Relaxed structures: ZnTa2O6

Films of ZnTa2O6 with (001) faces were cut to different thicknesses. Each has the bulk's composition, and bare surfaces. The in-plane lattice was held at the bulk's, and all atoms relaxed.

ZnTa2O6 (P42/mnm), relaxed in AM05 (SIESTA):
{"group": "P4_2/mnm", "cell": {"a": 4.741, "c": 9.183}, "sites": [["O", "4f", 0.1885, 0.8115, 0.5], ["O", "8j", 0.2046, 0.7954, 0.1776], ["Ta", "4e", 0, 0, 0.3321], ["Zn", "2a", 0, 0, 0]]}

The (001) surface of ZnTa2O6 (P42/mnm), 4.6 Å film, relaxed in HSE06 (VASP):
9
Lattice="4.7477 0 0 0 4.7477 0 0 0 16.233" pbc="T T F"
O 3.535 1.213 5.949
O 1.213 3.535 5.949
Ta 2.374 2.374 6.657
Zn 0 0 8.117
O 1.411 1.411 8.117
O 3.337 3.337 8.117
Ta 2.374 2.374 9.576
O 3.535 1.213 10.284
O 1.213 3.535 10.284

The (001) surface of ZnTa2O6 (P42/mnm), 4.6 Å film, relaxed in PBEsol (Quantum ESPRESSO):
9
Lattice="4.7428 0 0 0 4.7428 0 0 0 16.233" pbc="T T F"
O 3.51 1.232 5.886
O 1.232 3.51 5.886
Ta 2.371 2.371 6.666
Zn 0 0 8.117
O 1.384 1.384 8.117
O 3.359 3.359 8.117
Ta 2.371 2.371 9.567
O 3.51 1.232 10.347
O 1.232 3.51 10.347

The (001) surface of ZnTa2O6 (P42/mnm), 4.6 Å film, relaxed in r2SCAN (VASP):
9
Lattice="4.7459 0 0 0 4.7459 0 0 0 16.233" pbc="T T F"
O 3.542 1.204 5.951
O 1.204 3.542 5.951
Ta 2.373 2.373 6.66
Zn 0 0 8.117
O 1.402 1.402 8.117
O 3.344 3.344 8.117
Ta 2.373 2.373 9.573
O 3.542 1.204 10.282
O 1.204 3.542 10.282

The (001) surface of ZnTa2O6 (P42/mnm), 4.6 Å film, relaxed in AM05 (SIESTA):
9
Lattice="4.7409 0 0 0 4.7409 0 0 0 16.233" pbc="T T F"
O 3.506 1.235 5.882
O 1.235 3.506 5.882
Ta 2.37 2.37 6.664
Zn 0 0 8.117
O 1.391 1.391 8.117
O 3.349 3.349 8.117
Ta 2.37 2.37 9.569
O 3.506 1.235 10.351
O 1.235 3.506 10.351

The (001) surface of ZnTa2O6 (P42/mnm), 9.2 Å film, relaxed in HSE06 (VASP):
18
Lattice="4.7477 0 0 0 4.7477 0 0 0 20.8138" pbc="T T F"
O 3.576 1.172 6.095
O 1.172 3.576 6.095
Ta 2.374 2.374 6.833
Zn 0 0 7.067
O 1.431 1.431 8.127
O 3.317 3.317 8.127
O 3.754 0.994 9.73
O 0.994 3.754 9.73
Ta 2.374 2.374 9.857
Ta 0 0 10.956
O 1.38 1.38 11.084
O 3.368 3.368 11.084
O 3.805 0.943 12.687
O 0.943 3.805 12.687
Zn 2.374 2.374 13.747
Ta 0 0 13.981
O 1.202 1.202 14.719
O 3.546 3.546 14.719

The (001) surface of ZnTa2O6 (P42/mnm), 9.2 Å film, relaxed in PBEsol (Quantum ESPRESSO):
18
Lattice="4.7428 0 0 0 4.7428 0 0 0 20.8138" pbc="T T F"
O 3.578 1.165 6.109
O 1.165 3.578 6.109
Ta 2.371 2.371 6.86
Zn 0 0 7.063
O 1.42 1.42 8.149
O 3.323 3.323 8.149
O 3.751 0.992 9.706
O 0.992 3.751 9.706
Ta 2.371 2.371 9.866
Ta 0 0 10.947
O 1.379 1.379 11.107
O 3.363 3.363 11.107
O 3.791 0.951 12.665
O 0.951 3.791 12.665
Zn 2.371 2.371 13.751
Ta 0 0 13.954
O 1.207 1.207 14.705
O 3.536 3.536 14.705

The (001) surface of ZnTa2O6 (P42/mnm), 9.2 Å film, relaxed in r2SCAN (VASP):
18
Lattice="4.7459 0 0 0 4.7459 0 0 0 20.8138" pbc="T T F"
O 3.585 1.16 6.11
O 1.16 3.585 6.11
Ta 2.373 2.373 6.837
Zn 0 0 7.109
O 1.422 1.422 8.134
O 3.324 3.324 8.134
O 3.755 0.99 9.71
O 0.99 3.755 9.71
Ta 2.373 2.373 9.86
Ta 0 0 10.953
O 1.383 1.383 11.103
O 3.363 3.363 11.103
O 3.795 0.951 12.68
O 0.951 3.795 12.68
Zn 2.373 2.373 13.704
Ta 0 0 13.977
O 1.212 1.212 14.704
O 3.533 3.533 14.704

The (001) surface of ZnTa2O6 (P42/mnm), 9.2 Å film, relaxed in AM05 (SIESTA):
18
Lattice="4.7409 0 0 0 4.7409 0 0 0 20.8138" pbc="T T F"
O 3.57 1.171 6.103
O 1.171 3.57 6.103
Ta 2.37 2.37 6.863
Zn 0 0 7.089
O 1.423 1.423 8.155
O 3.318 3.318 8.155
O 3.751 0.99 9.71
O 0.99 3.751 9.71
Ta 2.37 2.37 9.866
Ta 0 0 10.948
O 1.38 1.38 11.104
O 3.361 3.361 11.104
O 3.794 0.947 12.659
O 0.947 3.794 12.659
Zn 2.37 2.37 13.725
Ta 0 0 13.951
O 1.2 1.2 14.711
O 3.541 3.541 14.711

The (001) surface of ZnTa2O6 (P42/mnm), 13.7 Å film, relaxed in HSE06 (VASP):
27
Lattice="4.7477 0 0 0 4.7477 0 0 0 25.3945" pbc="T T F"
O 3.585 1.163 6.04
O 1.163 3.585 6.04
Ta 2.374 2.374 6.748
Zn 0 0 7.068
O 1.436 1.436 8.054
O 3.312 3.312 8.054
Ta 2.374 2.374 9.748
O 3.746 1.002 9.79
O 1.002 3.746 9.79
Ta 0 0 11.111
O 1.404 1.404 11.071
O 3.344 3.344 11.071
O 3.863 0.884 12.697
Zn 2.374 2.374 12.697
O 0.884 3.863 12.697
Ta 0 0 14.284
O 1.404 1.404 14.324
O 3.344 3.344 14.324
O 3.746 1.002 15.604
Ta 2.374 2.374 15.647
O 1.002 3.746 15.604
O 1.436 1.436 17.34
O 3.312 3.312 17.34
Zn 0 0 18.326
Ta 2.374 2.374 18.647
O 3.585 1.163 19.354
O 1.163 3.585 19.354

The (001) surface of ZnTa2O6 (P42/mnm), 13.7 Å film, relaxed in PBEsol (Quantum ESPRESSO):
27
Lattice="4.7428 0 0 0 4.7428 0 0 0 25.3945" pbc="T T F"
O 3.586 1.156 6.047
O 1.156 3.586 6.047
Ta 2.371 2.371 6.771
Zn 0 0 7.048
O 1.425 1.425 8.072
O 3.318 3.318 8.072
O 3.746 0.996 9.78
Ta 2.371 2.371 9.755
O 0.996 3.746 9.78
Ta 0 0 11.115
O 1.403 1.403 11.089
O 3.339 3.339 11.089
O 3.848 0.895 12.697
Zn 2.371 2.371 12.697
O 0.895 3.848 12.697
Ta 0 0 14.279
O 1.403 1.403 14.305
O 3.339 3.339 14.305
O 3.746 0.996 15.614
Ta 2.371 2.371 15.639
O 0.996 3.746 15.614
O 1.425 1.425 17.322
O 3.318 3.318 17.322
Zn 0 0 18.346
Ta 2.371 2.371 18.623
O 3.586 1.156 19.347
O 1.156 3.586 19.347

The (001) surface of ZnTa2O6 (P42/mnm), 13.7 Å film, relaxed in r2SCAN (VASP):
27
Lattice="4.7459 0 0 0 4.7459 0 0 0 25.3945" pbc="T T F"
O 3.596 1.149 6.057
O 1.149 3.596 6.057
Ta 2.373 2.373 6.747
Zn 0 0 7.12
O 1.428 1.428 8.059
O 3.318 3.318 8.059
Ta 2.373 2.373 9.744
O 3.751 0.995 9.768
O 0.995 3.751 9.768
Ta 0 0 11.109
O 1.406 1.406 11.083
O 3.34 3.34 11.083
O 3.853 0.893 12.697
Zn 2.373 2.373 12.697
O 0.893 3.853 12.697
Ta 0 0 14.286
O 1.406 1.406 14.312
O 3.34 3.34 14.312
O 3.751 0.995 15.626
O 0.995 3.751 15.626
Ta 2.373 2.373 15.651
O 1.428 1.428 17.335
O 3.318 3.318 17.335
Zn 0 0 18.274
Ta 2.373 2.373 18.648
O 3.596 1.149 19.338
O 1.149 3.596 19.338

The (001) surface of ZnTa2O6 (P42/mnm), 13.7 Å film, relaxed in AM05 (SIESTA):
27
Lattice="4.7409 0 0 0 4.7409 0 0 0 25.3945" pbc="T T F"
O 3.579 1.161 6.045
O 1.161 3.579 6.045
Ta 2.37 2.37 6.774
Zn 0 0 7.088
O 1.429 1.429 8.079
O 3.312 3.312 8.079
O 3.745 0.995 9.781
Ta 2.37 2.37 9.753
O 0.995 3.745 9.781
Ta 0 0 11.114
O 1.402 1.402 11.082
O 3.339 3.339 11.082
O 3.852 0.889 12.697
Zn 2.37 2.37 12.697
O 0.889 3.852 12.697
Ta 0 0 14.281
O 1.402 1.402 14.312
O 3.339 3.339 14.312
O 3.745 0.995 15.613
Ta 2.37 2.37 15.642
O 0.995 3.745 15.613
O 1.429 1.429 17.315
O 3.312 3.312 17.315
Zn 0 0 18.307
Ta 2.37 2.37 18.621
O 3.579 1.161 19.35
O 1.161 3.579 19.35

The (001) surface of ZnTa2O6 (P42/mnm), 18.3 Å film, relaxed in HSE06 (VASP):
36
Lattice="4.7477 0 0 0 4.7477 0 0 0 29.9752" pbc="T T F"
O 3.584 1.164 6.042
O 1.164 3.584 6.042
Ta 2.374 2.374 6.755
Zn 0 0 7.062
O 1.435 1.435 8.059
O 3.313 3.313 8.059
O 3.749 0.999 9.758
Ta 2.374 2.374 9.758
O 0.999 3.749 9.758
Ta 0 0 11.061
O 1.405 1.405 11.069
O 3.343 3.343 11.069
O 3.859 0.888 12.662
O 0.888 3.859 12.662
Zn 2.374 2.374 12.781
Ta 0 0 14.188
O 1.396 1.396 14.344
O 3.352 3.352 14.344
O 3.77 0.978 15.631
O 0.978 3.77 15.631
Ta 2.374 2.374 15.787
Zn 0 0 17.194
O 1.486 1.486 17.313
O 3.262 3.262 17.313
O 3.779 0.969 18.906
Ta 2.374 2.374 18.914
O 0.969 3.779 18.906
Ta 0 0 20.218
O 1.375 1.375 20.217
O 3.372 3.372 20.217
O 3.809 0.939 21.916
O 0.939 3.809 21.916
Zn 2.374 2.374 22.913
Ta 0 0 23.221
O 1.21 1.21 23.933
O 3.538 3.538 23.933

The (001) surface of ZnTa2O6 (P42/mnm), 18.3 Å film, relaxed in PBEsol (Quantum ESPRESSO):
36
Lattice="4.7428 0 0 0 4.7428 0 0 0 29.9752" pbc="T T F"
O 3.587 1.156 6.068
O 1.156 3.587 6.068
Ta 2.371 2.371 6.791
Zn 0 0 7.073
O 1.425 1.425 8.091
O 3.318 3.318 8.091
O 3.749 0.993 9.756
Ta 2.371 2.371 9.776
O 0.993 3.749 9.756
Ta 0 0 11.074
O 1.404 1.404 11.1
O 3.339 3.339 11.1
O 3.844 0.899 12.669
O 0.899 3.844 12.669
Zn 2.371 2.371 12.789
Ta 0 0 14.188
O 1.397 1.397 14.335
O 3.346 3.346 14.335
O 3.769 0.974 15.64
O 0.974 3.769 15.64
Ta 2.371 2.371 15.787
Zn 0 0 17.186
O 1.473 1.473 17.307
O 3.27 3.27 17.307
O 3.775 0.967 18.875
Ta 2.371 2.371 18.901
O 0.967 3.775 18.875
Ta 0 0 20.199
O 1.378 1.378 20.219
O 3.365 3.365 20.219
O 3.796 0.947 21.884
O 0.947 3.796 21.884
Zn 2.371 2.371 22.902
Ta 0 0 23.184
O 1.215 1.215 23.907
O 3.527 3.527 23.907

The (001) surface of ZnTa2O6 (P42/mnm), 18.3 Å film, relaxed in r2SCAN (VASP):
36
Lattice="4.7459 0 0 0 4.7459 0 0 0 29.9752" pbc="T T F"
O 3.597 1.149 6.065
O 1.149 3.597 6.065
Ta 2.373 2.373 6.754
Zn 0 0 7.129
O 1.428 1.428 8.066
O 3.318 3.318 8.066
O 3.754 0.992 9.734
O 0.992 3.754 9.734
Ta 2.373 2.373 9.753
Ta 0 0 11.057
O 1.407 1.407 11.08
O 3.339 3.339 11.08
O 3.849 0.897 12.659
O 0.897 3.849 12.659
Zn 2.373 2.373 12.777
Ta 0 0 14.185
O 1.399 1.399 14.332
O 3.347 3.347 14.332
O 3.772 0.974 15.643
O 0.974 3.772 15.643
Ta 2.373 2.373 15.79
Zn 0 0 17.198
O 1.476 1.476 17.317
O 3.27 3.27 17.317
O 3.78 0.966 18.895
Ta 2.373 2.373 18.918
O 0.966 3.78 18.895
Ta 0 0 20.223
O 1.381 1.381 20.242
O 3.365 3.365 20.242
O 3.801 0.945 21.909
O 0.945 3.801 21.909
Zn 2.373 2.373 22.846
Ta 0 0 23.221
O 1.224 1.224 23.91
O 3.522 3.522 23.91

The (001) surface of ZnTa2O6 (P42/mnm), 18.3 Å film, relaxed in AM05 (SIESTA):
36
Lattice="4.7409 0 0 0 4.7409 0 0 0 29.9752" pbc="T T F"
O 3.579 1.162 6.056
O 1.162 3.579 6.056
Ta 2.37 2.37 6.788
Zn 0 0 7.095
O 1.428 1.428 8.092
O 3.313 3.313 8.092
O 3.748 0.992 9.752
Ta 2.37 2.37 9.769
O 0.992 3.748 9.752
Ta 0 0 11.067
O 1.403 1.403 11.087
O 3.338 3.338 11.087
O 3.848 0.893 12.663
O 0.893 3.848 12.663
Zn 2.37 2.37 12.789
Ta 0 0 14.185
O 1.395 1.395 14.343
O 3.346 3.346 14.343
O 3.766 0.975 15.633
O 0.975 3.766 15.633
Ta 2.37 2.37 15.791
Zn 0 0 17.186
O 1.477 1.477 17.312
O 3.263 3.263 17.312
O 3.774 0.967 18.888
Ta 2.37 2.37 18.908
O 0.967 3.774 18.888
Ta 0 0 20.206
O 1.378 1.378 20.223
O 3.363 3.363 20.223
O 3.799 0.942 21.883
O 0.942 3.799 21.883
Zn 2.37 2.37 22.881
Ta 0 0 23.188
O 1.208 1.208 23.919
O 3.533 3.533 23.919
